Relaxed structures from a DFT study of Cl at the asymmetric 35.4° grain boundary (1 -4 1)/(-11 -4 5) (Σ27) in L12 Al3Sc

They can include metastable forms and reference structures, such as a clean host or a free molecule. Learned potentials proposed many of the starting structures, and made any amorphous part.

A form of the boundary (Al285Cl8Sc95), relaxed in r2SCAN:
388
Lattice="13.5538 0 0.0022 -6.1608 15.6828 0.0015 2.066 -3.9536 32.393" pbc="T T T"
Sc 6.777 0 0
Al 8.009 2.627 0.016
Sc 9.244 5.24 0.029
Al -3.08 7.841 0
Al -0.609 1.894 0.482
Al 0.624 4.508 0.497
Al 1.852 7.116 0.493
Al 3.087 9.726 0.459
Al 4.32 12.342 0.462
Al 5.555 14.959 0.481
Al 4.307 1.157 0.954
Sc 5.542 3.788 0.984
Al 6.77 6.398 0.974
Sc 7.994 8.997 0.972
Al -4.326 11.605 0.952
Sc -3.088 14.217 0.963
Al 9.254 0.436 1.443
Al 10.486 3.06 1.447
Al 0.615 10.875 1.419
Al 1.853 13.497 1.424
Al -1.834 5.685 1.459
Al -0.614 8.274 1.466
Sc 1.839 2.323 1.947
Sc 4.306 7.572 1.942
Sc 6.77 12.775 1.935
Al -5.551 15.393 1.917
Al 3.09 4.945 2.011
Al 5.546 10.154 1.959
Al 6.791 1.604 2.404
Al 8.007 4.225 2.43
Al 9.237 6.835 2.414
Al -3.08 9.442 2.393
Al -1.838 12.028 2.376
Al -0.611 14.641 2.378
Sc 3.093 11.323 2.835
Sc 11.716 0.884 2.895
Al -0.613 3.51 2.915
Sc 0.623 6.116 2.922
Al 1.868 8.737 2.896
Al 4.323 13.936 2.92
Al 4.332 2.704 3.331
Al 3.057 0.112 3.362
Al 5.588 5.424 3.409
Al 6.737 7.982 3.437
Al 7.967 10.611 3.379
Al -4.331 13.201 3.381
Sc 10.467 4.684 3.833
Al 0.634 12.451 3.799
Sc 1.86 15.088 3.818
Al 9.257 2.051 3.855
Al -1.839 7.245 3.946
Sc -0.628 9.871 3.888
Al 0.588 1.315 4.361
Al 1.785 3.938 4.398
Al 3.09 6.584 4.417
Al 5.504 11.748 4.361
Al 6.767 14.393 4.379
Al 4.258 9.122 4.49
Al 5.561 0.504 4.737
Sc 9.238 8.449 4.741
Sc 6.802 3.243 4.848
Al -3.108 11.044 4.769
Sc -1.843 13.584 4.756
Al 8.056 5.863 4.922
Al 0.632 7.768 5.242
Al 10.486 -0.099 5.321
Al 11.761 2.566 5.305
Al 1.855 10.386 5.29
Al 3.097 12.932 5.295
Al -0.633 5.117 5.421
Al 4.266 4.317 5.478
Sc 3.01 1.712 5.7
Al 6.715 9.55 5.788
Sc 7.958 12.224 5.803
Al -4.306 14.808 5.813
Sc 5.531 6.861 6.074
Al 8.106 1.049 6.21
Al 9.295 3.652 6.222
Al 0.65 13.827 6.217
Al -1.957 8.786 6.395
Al -0.633 11.286 6.351
Al 10.559 6.193 6.472
Al 5.438 13.416 6.582
Sc 12.97 0.334 6.84
Al 5.58 1.918 6.947
Al 0.406 3.139 6.989
Sc 2.241 5.399 6.987
Al 9.335 10.184 7.044
Sc 4.27 10.812 6.96
Al 4.376 -0.493 7.108
Al 8.32 7.676 7.251
Al -3.063 12.748 7.437
Al 10.534 1.745 7.512
Cl 0.868 7.52 7.53
Al 7.55 5.243 7.64
Sc 9.47 -0.9 7.99
Al 5.076 4.3 7.953
Al 6.768 -0.278 8.189
Al 2.8 2.608 8.304
Al 6.865 10.602 8.276
Sc -0.792 5.825 8.499
Cl 2.803 9.431 8.593
Al -0.335 12.466 8.62
Al 10.328 4.236 8.705
Sc 7.781 2.611 8.766
Al -2.159 10.439 8.776
Cl 2.978 12.405 8.802
Cl 13.563 -1.003 8.876
Al 6.424 7.685 9.109
Sc 2.471 -0.237 9.216
Al 4.016 6.277 9.345
Al 5.105 1.305 9.388
Al 8.963 9.157 9.36
Al -0.849 3.03 9.555
Sc 5.497 12.765 9.558
Al 1.606 4.697 9.664
Sc 0.453 9.48 9.731
Al 10.292 1.58 10.034
Al -2.039 7.963 10.027
Sc 9.017 6.435 10.115
Al -3.222 12.756 10.233
Al 5.258 -1.248 10.284
Al 6.521 4.983 10.285
Al 7.865 0.178 10.359
Al 5.459 9.906 10.615
Al 7.907 11.412 10.598
Sc 4.06 3.534 10.658
Al 1.583 2.018 10.759
Sc 12.785 0.395 10.857
Al 2.955 8.355 10.877
Al 0.421 6.86 10.993
Sc 1.699 13.113 11.022
Al 10.303 -0.988 11.142
Al 11.494 5.299 11.106
Al 9.035 3.809 11.264
Al -0.767 11.647 11.299
Al 6.556 2.365 11.53
Sc -3.227 10.176 11.574
Al 7.799 8.679 11.689
Al 4.011 0.827 11.772
Sc 5.35 7.186 11.788
Al 1.646 -0.707 11.915
Al 2.862 5.697 12.018
Al 4.149 11.986 12.134
Al 6.598 13.506 12.104
Sc 0.391 4.192 12.179
Al 1.702 10.51 12.241
Al 11.518 2.672 12.285
Al -0.787 9.006 12.431
Sc 9.033 1.223 12.601
Al 10.295 7.483 12.593
Al 6.557 -0.346 12.67
Al 7.806 5.997 12.746
Sc -2.054 13.82 12.812
Al 5.328 4.532 12.986
Al -4.49 12.339 13.011
Al 2.848 3.021 13.181
Sc 6.605 10.845 13.168
Al 0.406 1.515 13.314
Al 4.13 9.367 13.262
Sc 1.654 7.857 13.446
Al 11.51 0.015 13.49
Al 9.035 -1.503 13.609
Al -0.825 6.361 13.575
Sc 10.273 4.836 13.732
Al 0.441 12.681 13.718
Al -2.02 11.179 13.934
Al 7.801 3.373 13.954
Sc 5.343 1.861 14.126
Al 9.059 9.668 14.099
Al 6.575 8.181 14.243
Al 2.871 0.351 14.288
Al 4.113 6.698 14.416
Sc 13.975 -1.15 14.462
Al 1.641 5.203 14.595
Al 5.334 13.037 14.573
Al -0.823 3.701 14.75
Sc 2.895 11.519 14.736
Al 10.28 2.206 14.934
Al 0.431 10.029 14.858
Sc -2.036 8.521 15.047
Al 7.8 0.688 15.101
Al 5.353 -0.819 15.231
Al 9.055 7.014 15.203
Sc 6.586 5.531 15.378
Al -3.263 13.365 15.4
Al 4.109 4.04 15.563
Al 7.827 11.859 15.553
Sc 1.643 2.545 15.739
Al 5.353 10.359 15.705
Al 12.731 1.038 15.887
Al 2.893 8.857 15.854
Al 0.418 7.361 16.029
Sc 10.257 -0.464 16.058
Al 7.813 -1.974 16.197
Al -2.045 5.867 16.197
Sc -0.793 12.199 16.336
Al 9.047 4.373 16.364
Al 6.571 2.878 16.539
Al -3.266 10.696 16.506
Al 4.112 1.375 16.688
Sc 7.821 9.189 16.655
Al 1.637 -0.125 16.84
Al 5.355 7.695 16.83
Al 12.728 -1.631 16.993
Sc 2.878 6.203 17.016
Al 0.409 4.721 17.19
Al 4.112 12.554 17.163
Sc 11.5 3.213 17.346
Al 1.665 11.047 17.293
Al 9.033 1.705 17.535
Al -0.815 9.528 17.459
Al 10.288 8.034 17.644
Sc 6.569 0.216 17.658
Al 4.13 -1.303 17.82
Al 7.823 6.531 17.798
Sc -4.511 12.885 17.931
Al 5.352 5.036 17.977
Al 6.594 11.384 18.105
Al 2.89 3.554 18.15
Al 0.405 2.067 18.294
Sc 4.122 9.874 18.268
Al 1.663 8.362 18.439
Al 11.484 0.556 18.459
Al 9.023 -0.946 18.675
Sc -0.809 6.898 18.661
Al 10.29 5.373 18.818
Al 0.43 13.237 18.784
Sc 7.811 3.877 18.947
Al -2.046 11.719 18.904
Al 5.334 2.367 19.131
Al 9.058 10.219 19.079
Sc 2.86 0.89 19.225
Al 6.616 8.714 19.212
Al 13.954 -0.605 19.382
Al 4.136 7.202 19.407
Sc 11.518 -2.086 19.581
Al 1.658 5.737 19.647
Al 2.907 12.081 19.724
Al -0.831 4.252 19.8
Sc 0.432 10.511 19.793
Al 10.251 2.728 19.963
Al -2.054 9.063 20.108
Al 7.762 1.224 20.152
Sc 9.073 7.543 20.215
Al 2.867 -1.771 20.29
Al 5.315 -0.252 20.259
Al 6.602 6.038 20.376
Al 7.819 12.442 20.478
Sc 4.115 4.548 20.605
Al 5.454 10.908 20.621
Al 1.666 3.055 20.704
Sc 12.691 1.559 20.819
Al 2.909 9.37 20.863
Al 10.231 0.088 21.094
Al 0.43 7.925 21.129
Al -2.03 6.435 21.287
Al -0.839 12.723 21.251
Sc 7.765 -1.378 21.371
Al 9.043 4.874 21.4
Al 6.509 3.379 21.516
Sc -3.32 11.339 21.536
Al 7.881 9.717 21.634
Sc 5.405 8.201 21.735
Al 1.558 0.323 21.795
Al 4.006 1.829 21.778
Al 1.599 11.556 22.034
Al 2.943 6.752 22.109
Al 4.207 12.982 22.109
Al 12.686 -1.021 22.161
Sc 0.447 5.3 22.278
Al 11.503 3.771 22.366
Al -0.827 10.154 22.36
Sc 9.012 2.254 22.662
Al 7.858 7.037 22.729
Sc 3.968 -1.03 22.836
Al 10.313 8.704 22.838
Al 0.501 2.578 23.033
Al 5.448 5.458 23.048
Al 4.36 10.43 23.005
Sc 6.993 11.971 23.177
Al 3.04 4.049 23.284
Cl -4.099 12.737 23.517
Cl 6.486 -0.67 23.592
Al 11.624 1.296 23.617
Sc 1.684 9.124 23.627
Al -0.863 7.499 23.689
Al 9.8 -0.732 23.774
Cl 6.661 2.304 23.8
Sc 10.257 5.91 23.895
Al 2.6 1.133 24.118
Al 6.664 9.126 24.089
Al 2.697 12.013 24.204
Al 4.388 7.434 24.44
Sc -0.005 12.634 24.403
Al 1.914 6.492 24.753
Cl 8.597 4.215 24.864
Al -1.07 9.989 24.882
Al 12.527 -1.013 24.956
Al 1.144 4.058 25.142
Al 0.13 1.55 25.35
Al 5.088 12.228 25.285
Sc 5.195 0.923 25.433
Sc 7.224 6.335 25.406
Al 9.058 8.595 25.404
Al 3.885 9.816 25.446
Sc -3.506 11.4 25.553
Al 4.027 -1.681 25.812
Al -1.094 5.541 25.921
Al 10.097 0.448 26.043
Al 11.421 2.949 25.999
Al 8.814 -2.093 26.177
Al 0.17 8.082 26.172
Al 1.358 10.685 26.183
Sc 3.934 4.874 26.319
Al 13.77 -3.073 26.58
Sc 1.507 -0.489 26.591
Al 2.75 2.184 26.606
Sc 6.455 10.023 26.693
Al 5.199 7.417 26.915
Al 10.097 6.617 26.972
Al 6.368 -1.198 27.099
Al 7.609 1.349 27.104
Al -2.297 9.169 27.088
Al -1.022 11.833 27.073
Al 8.832 3.966 27.151
Al 1.409 5.872 27.472
Sc 2.662 8.491 27.545
Sc 11.307 -1.85 27.637
Al 12.572 0.691 27.624
Sc 0.226 3.286 27.652
Al 3.903 11.23 27.656
Al 5.206 2.612 27.903
Al 2.698 -2.659 28.014
Al 3.961 -0.013 28.032
Al 6.375 5.15 27.976
Al 7.68 7.796 27.995
Al 8.876 10.42 28.032
Al 11.304 4.489 28.447
Sc 10.092 1.863 28.505
Al 0.207 9.684 28.538
Sc 7.605 -3.354 28.575
Al 8.83 -0.717 28.594
Sc -1.003 7.05 28.56
Al 13.796 -1.466 29.012
Al 1.498 1.123 29.014
Al 2.728 3.752 28.956
Al 3.876 6.31 28.985
Al 6.408 11.622 29.031
Al 5.132 9.031 29.063
Al 5.141 -2.202 29.473
Al 7.596 2.998 29.497
Sc 8.842 5.619 29.471
Al 10.077 8.225 29.478
Sc -2.252 10.85 29.498
Sc 6.371 0.412 29.559
Al 10.075 -2.906 30.015
Al 11.302 -0.294 30.017
Al 12.544 2.293 30
Al 0.228 4.9 29.98
Al 1.457 7.51 29.964
Al 2.673 10.13 29.99
Al 3.918 1.58 30.435
Al 6.374 6.79 30.382
Sc 7.626 9.411 30.446
Al 15.015 -3.659 30.476
Sc 2.694 -1.041 30.459
Sc 5.159 4.163 30.451
Al 10.079 3.46 30.928
Al 11.298 6.049 30.934
Al -1.022 8.674 30.946
Al 7.611 -1.763 30.97
Al 8.849 0.859 30.974
Al 0.21 11.298 30.95
Sc 12.553 -2.483 31.43
Al 13.79 0.13 31.442
Sc 1.47 2.737 31.421
Al 2.694 5.337 31.419
Sc 3.923 7.946 31.409
Al 5.157 10.577 31.44
Al 3.909 -3.225 31.912
Al 5.144 -0.607 31.932
Al 6.377 2.009 31.935
Al 7.612 4.618 31.9
Al 8.841 7.226 31.896
Al 10.073 9.84 31.912
Sc 0.22 6.494 32.364
Al 1.455 9.107 32.377

A form of the boundary (Al285Cl8Sc95), relaxed in r2SCAN:
388
Lattice="13.5538 0 0.005 -6.1608 15.6828 0.0053 2.0954 -4.0372 32.3613" pbc="T T T"
Sc 6.777 0 0
Al 8.006 2.621 0.018
Sc 9.237 5.236 0.029
Al -3.08 7.841 0
Al -0.614 1.893 0.486
Al 0.618 4.503 0.496
Al 1.851 7.111 0.488
Al 3.088 9.728 0.459
Al 4.32 12.342 0.465
Al 5.553 14.96 0.482
Al -4.318 11.61 0.944
Al 4.309 1.157 0.951
Sc 5.541 3.785 0.977
Al 6.77 6.394 0.973
Sc 7.998 8.997 0.968
Sc -3.081 14.219 0.953
Al 0.618 10.885 1.424
Al 1.848 13.501 1.436
Al 9.247 0.439 1.454
Al 10.475 3.056 1.458
Al -1.839 5.68 1.46
Al -0.616 8.269 1.46
Sc 1.836 2.322 1.945
Sc 4.304 7.568 1.936
Sc 6.772 12.777 1.93
Al -5.55 15.392 1.914
Al 3.088 4.941 2.004
Al 5.546 10.154 1.96
Al 6.79 1.606 2.41
Al 8.004 4.22 2.436
Al 9.237 6.832 2.413
Al -3.075 9.442 2.386
Al -1.823 12.04 2.382
Al -0.607 14.651 2.386
Sc 3.09 11.325 2.836
Sc 11.711 0.88 2.901
Al -0.622 3.505 2.913
Sc 0.62 6.108 2.915
Al 1.866 8.735 2.878
Al 4.312 13.938 2.918
Al 4.328 2.705 3.328
Al 3.06 0.109 3.356
Al 5.584 5.418 3.407
Al 6.74 7.972 3.421
Al 7.977 10.61 3.355
Al -4.311 13.208 3.365
Sc 10.465 4.678 3.842
Sc 1.847 15.096 3.841
Al 9.246 2.039 3.894
Al -1.838 7.239 3.947
Sc -0.622 9.862 3.866
Al 0.648 12.467 3.874
Al 0.582 1.308 4.345
Al 1.78 3.932 4.396
Al 3.089 6.583 4.407
Al 5.487 11.755 4.355
Al 6.759 14.386 4.365
Al 4.257 9.114 4.465
Sc 9.24 8.459 4.734
Al 5.552 0.535 4.757
Al -3.077 11.045 4.762
Sc -1.819 13.615 4.778
Sc 6.791 3.244 4.863
Al 8.057 5.864 4.914
Al 0.641 7.762 5.226
Al 10.465 -0.123 5.317
Al 11.748 2.562 5.324
Al 1.868 10.346 5.265
Al 3.075 12.931 5.304
Al -0.634 5.111 5.426
Al 4.251 4.307 5.486
Sc 2.989 1.687 5.68
Al 6.694 9.548 5.73
Sc 7.971 12.186 5.737
Al -4.285 14.776 5.84
Sc 5.531 6.862 6.06
Al 9.284 3.638 6.222
Al 7.996 0.989 6.285
Al -0.554 11.273 6.296
Al 0.661 13.991 6.344
Al -1.942 8.815 6.367
Al 10.552 6.198 6.488
Al 5.472 13.402 6.613
Sc 12.954 0.351 6.787
Sc 4.23 10.798 6.932
Al 5.504 1.996 6.982
Al 0.426 3.136 7
Sc 2.217 5.441 6.96
Al 9.348 10.18 7.042
Al 4.514 -0.484 7.184
Al 8.302 7.689 7.238
Al -2.861 12.716 7.321
Al 10.436 1.652 7.481
Cl 0.813 7.53 7.534
Al 7.573 5.249 7.622
Al 5.091 4.401 7.937
Sc 3.207 14.636 7.924
Al 6.799 10.425 8.249
Al 2.861 2.6 8.262
Sc -0.791 5.782 8.505
Al 8.36 12.675 8.469
Cl 2.853 9.33 8.591
Al -0.194 12.444 8.558
Al 10.343 4.183 8.699
Sc 7.783 2.646 8.758
Al -2.114 10.431 8.765
Cl 2.955 12.29 8.809
Cl 13.599 -0.796 8.911
Al 6.433 7.591 9.119
Sc 2.627 -0.233 9.271
Al 5.315 1.141 9.336
Al 3.984 6.246 9.39
Al 8.984 9.133 9.354
Sc 5.486 12.693 9.544
Al -0.84 2.994 9.555
Al 1.63 4.651 9.639
Sc 0.48 9.426 9.714
Al 10.285 1.536 10.011
Al -2.017 7.932 10.016
Al 7.746 0.093 10.127
Sc 9.044 6.406 10.098
Al -0.842 14.351 10.211
Al 6.543 4.952 10.287
Al -3.188 12.727 10.272
Sc 4.108 3.465 10.612
Al 5.47 9.856 10.639
Al 1.611 1.997 10.744
Al 7.881 11.326 10.681
Sc 12.767 0.416 10.944
Al 2.975 8.326 10.884
Al 0.447 6.815 10.984
Sc 1.718 13.077 11.017
Al 10.284 -1.009 11.086
Al 11.512 5.265 11.103
Al 9.052 3.775 11.256
Al -0.731 11.602 11.271
Al 6.6 2.308 11.49
Sc -3.196 10.135 11.566
Al 4.059 0.79 11.721
Al 7.826 8.624 11.696
Sc 5.371 7.156 11.79
Al 1.662 -0.711 11.917
Al 2.888 5.641 12.004
Al 4.162 11.947 12.131
Al 6.593 13.484 12.092
Sc 0.408 4.155 12.166
Al 1.717 10.473 12.236
Al 11.517 2.653 12.289
Al -0.759 8.966 12.421
Sc 9.04 1.166 12.547
Al 6.591 -0.383 12.605
Al 10.321 7.446 12.586
Al 7.828 5.958 12.738
Sc -2.033 13.783 12.77
Al 5.353 4.486 12.959
Al -4.471 12.311 12.998
Al 2.876 2.978 13.15
Sc 6.615 10.813 13.177
Al 0.425 1.493 13.323
Al 4.146 9.332 13.27
Sc 1.676 7.817 13.438
Al 11.506 -0.022 13.492
Al 9.053 -1.54 13.587
Al -0.804 6.326 13.562
Sc 10.289 4.806 13.728
Al 0.461 12.646 13.703
Al 7.822 3.328 13.923
Al -1.993 11.144 13.913
Sc 5.368 1.817 14.085
Al 9.08 9.635 14.086
Al 6.589 8.144 14.242
Al 2.895 0.316 14.261
Al 4.131 6.658 14.406
Sc 13.985 -1.181 14.454
Al 1.662 5.164 14.58
Al 5.348 13.002 14.574
Al -0.808 3.668 14.739
Sc 2.914 11.485 14.732
Al 0.455 9.994 14.847
Al 10.283 2.165 14.91
Sc -2.013 8.487 15.033
Al 7.817 0.643 15.065
Al 5.375 -0.856 15.196
Al 9.073 6.978 15.189
Sc 6.603 5.493 15.361
Al -3.242 13.331 15.372
Al 4.131 3.998 15.538
Al 7.843 11.827 15.546
Sc 1.663 2.508 15.725
Al 5.365 10.326 15.712
Al 12.744 1.001 15.88
Al 2.911 8.825 15.854
Sc 10.271 -0.503 16.049
Al 0.439 7.327 16.018
Al 7.831 -2.011 16.181
Al -2.027 5.831 16.181
Al 9.061 4.334 16.345
Sc -0.771 12.165 16.313
Al 6.589 2.837 16.509
Al -3.243 10.66 16.482
Sc 7.838 9.153 16.638
Al 4.135 1.335 16.651
Al 1.658 -0.166 16.816
Al 5.37 7.663 16.825
Al 12.742 -1.67 16.99
Sc 2.898 6.169 17.002
Al 0.428 4.683 17.174
Al 4.125 12.517 17.167
Sc 11.513 3.174 17.329
Al 1.683 11.018 17.297
Al 9.046 1.667 17.515
Al -0.783 9.496 17.452
Sc 6.587 0.176 17.631
Al 10.309 7.993 17.623
Al 4.152 -1.341 17.788
Al 7.838 6.497 17.782
Sc -4.484 12.842 17.909
Al 5.37 5.003 17.957
Al 2.911 3.517 18.12
Al 6.605 11.346 18.101
Al 0.42 2.027 18.276
Sc 4.132 9.845 18.277
Al 11.493 0.517 18.449
Al 1.679 8.333 18.44
Sc -0.788 6.856 18.634
Al 9.039 -0.985 18.66
Al 10.305 5.335 18.8
Al 0.447 13.201 18.775
Sc 7.824 3.844 18.925
Al -2.005 11.684 18.87
Al 9.076 10.168 19.039
Al 5.355 2.329 19.093
Sc 2.885 0.848 19.186
Al 6.624 8.683 19.213
Al 13.972 -0.65 19.365
Al 4.147 7.175 19.404
Sc 11.534 -2.122 19.592
Al 1.673 5.703 19.625
Al -0.821 4.216 19.776
Sc 0.46 10.495 19.816
Al 2.909 12.044 19.758
Al 10.259 2.695 19.941
Al 7.784 1.188 20.127
Al -2.016 9.008 20.073
Al 5.339 -0.286 20.232
Sc 9.092 7.507 20.196
Al 2.907 -1.823 20.27
Al 6.612 6.02 20.359
Al 7.839 12.372 20.446
Sc 4.13 4.505 20.572
Al 5.442 10.871 20.641
Al 1.675 3.037 20.666
Sc 12.697 1.526 20.797
Al 2.901 9.353 20.873
Al 10.231 0.06 21.092
Al 0.449 7.887 21.107
Sc 7.782 -1.416 21.345
Al -2.011 6.396 21.259
Al -0.784 12.67 21.276
Al 9.054 4.846 21.378
Sc -3.267 11.245 21.418
Al 6.526 3.336 21.479
Al 7.889 9.664 21.618
Al 1.619 0.335 21.681
Al 4.03 1.805 21.724
Sc 5.393 8.196 21.75
Al 12.689 -1.066 22.09
Al 2.958 6.709 22.075
Al 10.343 -2.69 22.151
Al 1.754 11.568 22.236
Al 11.518 3.729 22.346
Sc 0.457 5.255 22.264
Al -0.785 10.125 22.351
Sc 9.021 2.236 22.648
Al 7.871 7.01 22.723
Sc 4.015 -1.032 22.818
Al 10.341 8.667 22.807
Al 0.516 2.528 23.008
Al 5.517 5.415 22.972
Al 4.186 10.52 23.026
Sc 6.873 11.894 23.091
Al 3.067 4.07 23.244
Cl -4.099 12.457 23.451
Cl 6.546 -0.628 23.553
Al 11.615 1.23 23.598
Sc 1.717 9.015 23.605
Al -0.843 7.478 23.664
Al 9.694 -0.782 23.804
Cl 6.647 2.331 23.771
Al 1.14 -1.014 23.894
Sc 10.292 5.879 23.857
Al 2.702 1.236 24.114
Al 6.64 9.061 24.101
Sc 6.293 -2.975 24.439
Al 4.41 7.26 24.425
Al 1.927 6.413 24.741
Cl 8.687 4.132 24.828
Al -0.936 10.009 24.881
Al 12.362 -1.054 25.041
Al 1.199 3.972 25.124
Al 4.987 12.145 25.179
Al 0.152 1.481 25.32
Sc 5.271 0.863 25.431
Sc 7.283 6.22 25.402
Al 9.074 8.525 25.362
Al 3.996 9.665 25.381
Sc -3.454 11.31 25.576
Al 4.028 -1.741 25.749
Al -1.052 5.463 25.875
Al 8.839 -2.33 26.019
Al 11.442 2.846 25.996
Al 10.054 0.388 26.067
Al 0.217 8.023 26.14
Al 1.505 10.672 26.077
Sc 3.969 4.799 26.302
Al 13.786 -3.114 26.522
Sc 1.53 -0.525 26.626
Al 2.807 2.113 26.633
Sc 6.512 9.974 26.682
Al 10.134 6.551 26.936
Al 5.249 7.355 26.876
Al -2.247 9.099 27.038
Al -0.965 11.784 27.046
Al 6.425 -1.27 27.059
Al 7.632 1.315 27.097
Al 8.859 3.899 27.137
Al 1.443 5.797 27.448
Sc 2.709 8.417 27.5
Sc 11.32 -1.954 27.585
Al 12.577 0.616 27.6
Sc 0.261 3.202 27.628
Al 3.949 11.126 27.605
Al 5.244 2.547 27.897
Al 2.742 -2.725 27.997
Al 4.014 -0.093 28.007
Al 6.412 5.079 27.956
Al 7.721 7.729 27.967
Al 8.918 10.353 28.017
Al 11.338 4.422 28.415
Sc 7.653 -3.435 28.521
Al 8.852 -0.806 28.488
Sc 10.123 1.799 28.497
Sc -0.965 6.983 28.521
Al 0.254 9.622 28.469
Al 2.76 3.689 28.942
Al 13.812 -1.547 28.997
Al 1.523 1.052 29.007
Al 3.917 6.243 28.956
Al 5.172 8.957 29.035
Al 6.441 11.553 29.007
Al 5.188 -2.277 29.445
Sc 8.88 5.553 29.447
Al 10.122 8.156 29.449
Sc 6.411 0.336 29.526
Al 7.635 2.926 29.484
Sc -2.21 10.781 29.462
Al 0.263 4.829 29.949
Al 1.497 7.441 29.927
Al 10.107 -2.989 29.976
Al 11.324 -0.379 29.98
Al 12.575 2.22 29.977
Al 2.71 10.055 29.953
Al 15.051 -3.731 30.449
Sc 2.729 -1.116 30.433
Al 3.954 1.507 30.402
Sc 5.197 4.094 30.427
Al 6.413 6.72 30.358
Sc 7.664 9.34 30.418
Al 7.653 -1.84 30.926
Al 8.882 0.776 30.938
Al 10.117 3.392 30.903
Al 11.34 5.982 30.902
Al -0.974 8.605 30.904
Al 0.253 11.223 30.908
Sc 12.581 -2.558 31.41
Al 13.819 0.052 31.419
Sc 1.503 2.664 31.395
Al 2.73 5.267 31.39
Sc 3.959 7.876 31.385
Al 5.191 10.505 31.412
Al 3.948 -3.298 31.88
Al 5.18 -0.681 31.898
Al 6.413 1.933 31.903
Al 7.65 4.55 31.874
Al 8.883 7.158 31.867
Al 10.115 9.769 31.877
Sc 0.263 6.426 32.333
Al 1.494 9.04 32.344

The guest in the perfect crystal (Al108ClSc36), relaxed in r2SCAN:
145
Lattice="14.7345 0 0 -5.6671 13.6011 0 4.5337 6.8005 12.2598" pbc="T T T"
Al 2.854 0.574 0.01
Sc 5.656 1.143 0.009
Al 8.473 1.717 0.049
Sc 11.342 2.307 0.042
Sc 2.292 3.411 0.018
Al 5.111 3.977 0.009
Sc 7.941 4.543 0.005
Al 10.771 5.12 0.011
Sc -1.129 5.691 0.019
Al 1.709 6.244 0.001
Sc 4.541 6.801 0.003
Al 7.377 7.37 -0.001
Sc 10.217 7.926 0.01
Al -1.691 8.512 0.01
Sc 1.136 9.073 0.004
Sc 6.805 10.208 0
Al 9.663 10.746 0.045
Sc -2.259 11.342 0.006
Al 0.568 11.908 -0.001
Sc 3.408 12.472 0
Sc -5.631 13.619 0.04
Al -0.504 2.922 0.204
Al 6.806 2.838 2.047
Al 3.409 5.112 2.046
Al 6.251 5.679 2.038
Al 9.071 6.242 2.048
Al 11.9 6.807 2.05
Al 0.011 7.378 2.045
Al 2.837 7.935 2.035
Al 5.678 8.512 2.033
Al 8.509 9.071 2.046
Al 11.339 9.641 2.047
Al -0.56 10.22 2.037
Al 2.276 10.78 2.033
Al 5.122 11.364 2.038
Al -1.126 13.038 2.048
Al 1.703 13.609 2.045
Al 1.17 1.695 2.069
Al 3.976 2.267 2.051
Al 9.634 3.413 2.057
Al 12.452 3.996 2.069
Al 0.605 4.585 2.074
Al 7.934 11.908 2.052
Al -3.952 12.469 2.057
Al 4.543 14.17 2.052
Al 7.356 14.712 2.063
Al 14.147 2.798 4.012
Al 5.135 3.956 4.041
Al 13.014 8.526 4.042
Al 3.99 9.665 4.043
Sc 2.277 3.391 4.091
Sc 7.94 4.54 4.088
Al 10.76 5.108 4.093
Sc 13.592 5.67 4.088
Al 1.713 6.25 4.122
Sc 4.569 6.813 4.053
Al 7.38 7.376 4.08
Sc 10.199 7.941 4.088
Sc 1.134 9.103 4.052
Sc 6.81 10.208 4.085
Al 9.641 10.768 4.089
Sc -2.26 11.341 4.088
Al 0.572 11.914 4.079
Sc 3.405 12.478 4.086
Al 6.239 13.037 4.097
Sc 9.076 13.588 4.092
Al -2.821 14.162 4.093
Sc 0.01 14.734 4.089
Al 2.834 15.306 4.089
Sc 5.655 15.869 4.091
Al 15.112 4.247 6.043
Al 2.931 8.077 6.031
Al 12.406 3.964 6.13
Al 3.608 4.991 6.058
Al 6.266 5.688 6.129
Al 9.072 6.236 6.134
Al 11.872 6.796 6.128
Al 14.563 7.51 6.058
Al 5.701 8.506 6.125
Al 8.515 9.079 6.13
Al 11.345 9.633 6.131
Al -0.557 10.237 6.126
Al 2.262 10.801 6.123
Al 5.108 11.341 6.125
Al 7.942 11.904 6.132
Al 10.773 12.448 6.135
Al -1.13 13.036 6.134
Al 1.708 13.617 6.131
Al 4.537 14.174 6.132
Al 7.375 14.743 6.135
Al 10.225 15.241 6.129
Al -1.691 15.835 6.127
Al 1.131 16.442 6.132
Al 3.949 16.997 6.136
Al 16.36 6.108 7.146
Sc 13.595 5.651 8.135
Sc 11.326 16.985 8.136
Sc 7.93 4.541 8.182
Al 10.762 5.097 8.174
Sc 4.505 6.809 8.166
Al 7.368 7.373 8.171
Sc 10.199 7.937 8.177
Al 13.029 8.501 8.19
Sc 1.153 9.051 8.163
Al 4.008 9.691 8.16
Sc 6.827 10.216 8.173
Al 9.649 10.766 8.178
Sc 12.48 11.331 8.182
Al 0.576 11.905 8.172
Sc 3.407 12.495 8.174
Al 6.239 13.038 8.178
Sc 9.072 13.587 8.179
Al 11.903 14.158 8.175
Sc 0.006 14.731 8.178
Al 2.83 15.312 8.179
Sc 5.656 15.864 8.179
Al 8.482 16.403 8.209
Al -0.56 17.561 8.191
Cl 16.823 6.857 9.185
Al 6.244 5.677 10.225
Al 9.063 6.24 10.222
Al 11.859 6.781 10.226
Al 5.762 8.5 10.217
Al 8.527 9.084 10.222
Al 11.35 9.628 10.228
Al 14.177 10.214 10.225
Al 2.235 10.852 10.218
Al 5.096 11.325 10.227
Al 7.941 11.906 10.223
Al 10.776 12.468 10.222
Al 13.613 13.031 10.221
Al 1.71 13.629 10.222
Al 4.539 14.174 10.224
Al 7.368 14.732 10.224
Al 10.201 15.292 10.219
Al 13.037 15.821 10.227
Al 1.127 16.442 10.229
Al 3.967 17.007 10.222
Al 6.795 17.563 10.218
Al 9.607 18.088 10.229
Al 14.523 7.441 10.333
Al 12.614 18.535 10.328
Al 3.141 8.387 10.455
Al 8.503 16.435 12.249
Al 10.79 19.866 12.246
